Relaxed crystal structures

ReTeSe (P-1), relaxed in r2SCAN+rVV10:
{"group": "P-1", "cell": {"a": 6.827, "b": 6.923, "c": 7.236, "alpha": 70.79, "beta": 75.38, "gamma": 60.04}, "sites": [["Re", "2i", 0.2471, 0.1871, -0.0077], ["Re", "2i", 0.8047, 0.2116, -0.0038], ["Te", "2i", 0.8735, 0.857, 0.3048], ["Te", "2i", 0.3919, 0.8124, 0.2707], ["Se", "2i", 0.8938, 0.3784, 0.2048], ["Se", "2i", 0.3917, 0.351, 0.175]]}

ReTeSe (P-1), relaxed in r2SCAN+rVV10:
{"group": "P-1", "cell": {"a": 6.821, "b": 7.077, "c": 6.967, "alpha": 75.59, "beta": 75.28, "gamma": 60.68}, "sites": [["Re", "2i", 0.2544, 0.1747, -0.0111], ["Re", "2i", 0.8115, 0.1989, -0.0046], ["Se", "2i", 0.8623, 0.9002, 0.2816], ["Se", "2i", 0.3775, 0.8559, 0.2445], ["Te", "2i", 0.8755, 0.4018, 0.2303], ["Te", "2i", 0.3751, 0.373, 0.2067]]}

MoSeI (F-43m), relaxed in r2SCAN+rVV10:
{"group": "F-43m", "cell": {"a": 10.532}, "sites": [["Mo", "16e", 0.095, 0.095, 0.095], ["I", "16e", 0.3729, 0.3729, 0.3729], ["Se", "16e", 0.8667, 0.8667, 0.8667]]}

MoSeCl (F-43m), relaxed in r2SCAN+rVV10:
{"group": "F-43m", "cell": {"a": 9.951}, "sites": [["Mo", "16e", 0.1013, 0.1013, 0.1013], ["Cl", "16e", 0.366, 0.366, 0.366], ["Se", "16e", 0.8617, 0.8617, 0.8617]]}

MoSeCl (F-43m), relaxed in r2SCAN:
{"group": "F-43m", "cell": {"a": 10.016}, "sites": [["Mo", "16e", 0.1009, 0.1009, 0.1009], ["Cl", "16e", 0.3651, 0.3651, 0.3651], ["Se", "16e", 0.8625, 0.8625, 0.8625]]}

MoSeCl (P-1), relaxed in r2SCAN+rVV10:
{"group": "P-1", "cell": {"a": 6.545, "b": 6.84, "c": 6.914, "alpha": 69.53, "beta": 75.65, "gamma": 60.9}, "sites": [["Mo", "2i", 0.255, 0.1866, -0.0067], ["Mo", "2i", 0.8047, 0.203, -0.0055], ["Se", "2i", 0.8769, 0.8529, 0.2918], ["Se", "2i", 0.3926, 0.8189, 0.2652], ["Cl", "2i", 0.8962, 0.364, 0.2131], ["Cl", "2i", 0.39, 0.3532, 0.1933]]}

MoSeCl (P-1), relaxed in r2SCAN+rVV10:
{"group": "P-1", "cell": {"a": 6.549, "b": 6.845, "c": 7.048, "alpha": 79.18, "beta": 103.43, "gamma": 60.88}, "sites": [["Mo", "2i", 0.2506, 0.1874, -0.0076], ["Mo", "2i", 0.8016, 0.2038, -0.0054], ["Se", "2i", 0.0429, 0.8228, 0.2937], ["Se", "2i", 0.5418, 0.792, 0.2664], ["Cl", "2i", 0.0182, 0.341, 0.2147], ["Cl", "2i", 0.4987, 0.3327, 0.1933]]}
